Relaxed structures: FrAt

Films of FrAt with (110) faces were cut to different thicknesses. Each has the bulk's composition, and bare surfaces. The in-plane lattice was held at the bulk's, and all atoms relaxed.

The (110) surface of FrAt (Pm-3m), 6.6 Å film, relaxed in HSE06 (VASP):
4
Lattice="4.8038 0 0 0 6.7935 0 0 0 16.3038" pbc="T T F"
At 2.402 0 6.463
Fr 0 3.397 6.569
Fr 0 0 9.735
At 2.402 3.397 9.841

The (110) surface of FrAt (Pm-3m), 6.6 Å film, relaxed in PBEsol (VASP):
4
Lattice="4.6724 0 0 0 6.6078 0 0 0 16.3038" pbc="T T F"
At 2.336 0 6.511
Fr 0 3.304 6.596
Fr 0 0 9.707
At 2.336 3.304 9.792

The (110) surface of FrAt (Pm-3m), 6.6 Å film, relaxed in r2SCAN (VASP):
4
Lattice="4.7911 0 0 0 6.7756 0 0 0 16.3038" pbc="T T F"
At 2.396 0 6.455
Fr 0 3.388 6.567
Fr 0 0 9.737
At 2.396 3.388 9.848

The (110) surface of FrAt (Pm-3m), 9.9 Å film, relaxed in HSE06 (VASP):
6
Lattice="4.8038 0 0 0 6.7935 0 0 0 19.6077" pbc="T T F"
At 2.402 0 6.423
Fr 0 3.397 6.492
Fr 0 0 9.804
At 2.402 3.397 9.804
Fr 0 3.397 13.116
At 2.402 0 13.185

The (110) surface of FrAt (Pm-3m), 9.9 Å film, relaxed in PBEsol (VASP):
6
Lattice="4.6724 0 0 0 6.6078 0 0 0 19.6077" pbc="T T F"
At 2.336 0 6.506
Fr 0 3.304 6.57
Fr 0 0 9.804
At 2.336 3.304 9.804
Fr 0 3.304 13.037
At 2.336 0 13.102

The (110) surface of FrAt (Pm-3m), 9.9 Å film, relaxed in r2SCAN (VASP):
6
Lattice="4.7911 0 0 0 6.7756 0 0 0 19.6077" pbc="T T F"
At 2.396 0 6.418
Fr 0 3.388 6.486
Fr 0 0 9.804
At 2.396 3.388 9.804
Fr 0 3.388 13.122
At 2.396 0 13.19

The (110) surface of FrAt (Pm-3m), 13.2 Å film, relaxed in HSE06 (VASP):
8
Lattice="4.8038 0 0 0 6.7935 0 0 0 22.9115" pbc="T T F"
At 2.402 0 6.37
Fr 0 3.397 6.453
Fr 0 0 9.726
At 2.402 3.397 9.756
At 2.402 0 13.156
Fr 0 3.397 13.185
Fr 0 0 16.459
At 2.402 3.397 16.542

The (110) surface of FrAt (Pm-3m), 13.2 Å film, relaxed in PBEsol (VASP):
8
Lattice="4.6724 0 0 0 6.6078 0 0 0 22.9115" pbc="T T F"
At 2.336 0 6.507
Fr 0 3.304 6.575
Fr 0 0 9.786
At 2.336 3.304 9.798
At 2.336 0 13.114
Fr 0 3.304 13.125
Fr 0 0 16.336
At 2.336 3.304 16.405

The (110) surface of FrAt (Pm-3m), 13.2 Å film, relaxed in r2SCAN (VASP):
8
Lattice="4.7911 0 0 0 6.7756 0 0 0 22.9115" pbc="T T F"
At 2.396 0 6.367
Fr 0 3.388 6.45
Fr 0 0 9.735
At 2.396 3.388 9.762
At 2.396 0 13.149
Fr 0 3.388 13.176
Fr 0 0 16.461
At 2.396 3.388 16.544

The (110) surface of FrAt (Pm-3m), 16.5 Å film, relaxed in HSE06 (VASP):
10
Lattice="4.8038 0 0 0 6.7935 0 0 0 26.2153" pbc="T T F"
At 2.402 0 6.326
Fr 0 3.397 6.405
Fr 0 0 9.688
At 2.402 3.397 9.71
At 2.402 0 13.108
Fr 0 3.397 13.108
Fr 0 0 16.527
At 2.402 3.397 16.505
Fr 0 3.397 19.811
At 2.402 0 19.89

The (110) surface of FrAt (Pm-3m), 16.5 Å film, relaxed in PBEsol (VASP):
10
Lattice="4.6724 0 0 0 6.6078 0 0 0 26.2153" pbc="T T F"
At 2.336 0 6.504
Fr 0 3.304 6.573
Fr 0 0 9.786
At 2.336 3.304 9.798
At 2.336 0 13.108
Fr 0 3.304 13.108
Fr 0 0 16.429
At 2.336 3.304 16.417
Fr 0 3.304 19.643
At 2.336 0 19.711

The (110) surface of FrAt (Pm-3m), 16.5 Å film, relaxed in r2SCAN (VASP):
10
Lattice="4.7911 0 0 0 6.7756 0 0 0 26.2153" pbc="T T F"
At 2.396 0 6.327
Fr 0 3.388 6.406
Fr 0 0 9.695
At 2.396 3.388 9.716
At 2.396 0 13.108
Fr 0 3.388 13.108
Fr 0 0 16.52
At 2.396 3.388 16.499
Fr 0 3.388 19.809
At 2.396 0 19.888
